Relaxed point defects in Ba7Ta8O24 (Pm-3m)

Each is one defect in a periodic cell, named by the atoms that it adds and removes. Nearby atoms may have rearranged, and its site needn't be the most stable one. Unless it was free, the lattice is the bulk crystal's, which may come from another functional.

One O vacancy (Ba14O47Ta16), relaxed in r2SCAN:
77
Lattice="8.1378 8.1378 0 8.1378 0 8.1378 -16.2755 -16.2755 -16.2755" pbc="T T T"
Ba -12.207 -12.219 -12.219
Ba -8.139 -12.204 -12.204
O -10.167 -10.171 -12.208
O -6.107 -10.168 -12.207
Ba -8.14 -8.141 -12.201
Ba -4.069 -8.128 -12.205
O -6.101 -6.106 -12.217
O -10.167 -12.208 -10.171
O -6.107 -12.207 -10.168
O -8.138 -10.198 -10.198
O -4.069 -10.169 -10.169
O -6.08 -8.136 -10.197
O -4.069 -6.103 -10.166
Ta -6.126 -10.148 -10.148
Ta -2.009 -6.128 -10.145
Ba -8.14 -12.201 -8.141
Ba -4.069 -12.205 -8.128
O -6.08 -10.197 -8.136
Ba -4.069 -8.14 -8.14
O -2.06 -6.076 -8.138
O -2.059 -2.062 -8.138
O -6.101 -12.217 -6.106
O -4.069 -10.166 -6.103
Ta -2.009 -10.145 -6.128
O -2.06 -8.138 -6.076
Ta -6.114 -6.124 -6.124
O -4.069 -6.104 -6.104
Ta -2.023 -6.124 -6.124
O -0.013 -6.068 -6.068
Ta 1.98 -6.135 -6.135
O -2.036 -4.063 -6.104
O -0.002 -2.056 -6.079
Ta -2.011 -2.015 -6.128
Ta 2.009 -2.007 -6.128
O 2.06 0 -6.076
O -2.036 -6.104 -4.063
Ba 0.002 -4.066 -4.066
O -2.03 -2.03 -4.069
O 2.029 -2.033 -4.071
Ba 0.002 -0.004 -4.063
Ba 4.069 -0.007 -4.066
O 2.036 2.034 -4.063
O -2.059 -8.138 -2.062
O -0.002 -6.079 -2.056
O 0 -2.061 -2.061
O 2.059 0 -2.062
Ta -2.011 -6.128 -2.015
Ta 2.009 -6.128 -2.007
O -2.03 -4.069 -2.03
O 2.029 -4.071 -2.033
Ta 2.012 -2.011 -2.011
O 4.069 -2.035 -2.035
Ta 6.126 -2.011 -2.011
Ta 2.011 2.01 -2.015
O 4.069 2.034 -2.036
O 2.06 -6.076 0
Ba 0.002 -4.063 -0.004
Ba 4.069 -4.066 -0.007
O 2.059 -2.062 0
Ba 4.069 -0.004 -0.004
O 2.077 2.058 0.013
O 6.061 2.058 0.013
O 6.08 6.079 0.001
O 2.036 -4.063 2.034
Ta 2.011 -2.015 2.01
O 4.069 -2.036 2.034
Ta 6.158 2.003 2.003
O 6.101 4.059 2.031
O 2.077 0.013 2.058
O 6.061 0.013 2.058
O 8.15 2.07 2.07
O 8.14 6.082 2.059
O 6.101 2.031 4.059
Ba 12.207 4.076 4.076
O 6.08 0.001 6.079
O 8.14 2.059 6.082
Ta 14.264 6.128 6.128
